Relaxed point defects in CaGd3Y4N8 (I4/mmm)

Each is one defect in a periodic cell, named by the atoms that it adds and removes. Nearby atoms may have rearranged, and its site needn't be the most stable one. Unless it was free, the lattice is the bulk crystal's, which may come from another functional.

One N vacancy (Ca4Gd12N31Y16, net moment 83 μB), relaxed in r2SCAN:
63
Lattice="-6.964 -6.964 0 6.964 -6.964 0 0 0 9.8728" pbc="T T T"
N -1.716 -12.146 0
Gd -0.126 -10.298 0
N 1.762 -8.779 0
N -5.182 -8.68 0
N -1.759 -8.723 0
Gd -3.334 -7.09 0
Ca 0.026 -6.938 0
Gd 3.453 -6.945 0
N -1.815 -5.202 0
N 1.77 -5.194 0
Gd 0.019 -3.511 0
Gd 3.447 -3.517 0
Gd -3.381 -3.381 0
N -1.801 -1.801 0
Ca -0.106 -0.106 0
N -3.474 -10.438 2.422
N -3.513 -3.513 2.404
Y -1.729 -12.186 2.458
N 0.018 -10.46 2.451
Y -5.222 -8.693 2.458
Y -1.746 -8.71 2.523
Y 1.738 -8.71 2.465
N -0.008 -6.972 2.504
N 3.49 -6.971 2.462
N -6.928 -6.928 2.481
N -3.496 -6.946 2.451
Y -1.746 -5.226 2.465
Y 1.741 -5.223 2.482
N -0.007 -3.474 2.462
Y -1.746 -1.746 2.5
Y -5.211 -5.211 2.681
N -1.701 -12.215 4.936
Gd -0.042 -10.414 4.936
N -5.251 -8.665 4.936
N -1.717 -8.681 4.936
N 1.709 -8.686 4.936
Gd -3.45 -7.006 4.936
Gd 3.473 -6.953 4.936
Gd 0.014 -6.95 4.936
N -1.722 -5.254 4.936
N 1.714 -5.25 4.936
N -5.243 -5.243 4.936
Ca -3.457 -3.457 4.936
Gd 0.011 -3.491 4.936
Ca 3.469 -3.495 4.936
N -1.713 -1.713 4.936
Gd -0.033 -0.033 4.936
Y -5.211 -5.211 7.191
Y -1.729 -12.186 7.415
N 0.018 -10.46 7.422
Y -5.222 -8.693 7.415
Y -1.746 -8.71 7.35
Y 1.738 -8.71 7.408
N -0.008 -6.972 7.369
N 3.49 -6.971 7.411
N -6.928 -6.928 7.392
N -3.496 -6.946 7.422
Y -1.746 -5.226 7.408
Y 1.741 -5.223 7.39
N -0.007 -3.474 7.411
Y -1.746 -1.746 7.373
N -3.474 -10.438 7.451
N -3.513 -3.513 7.469
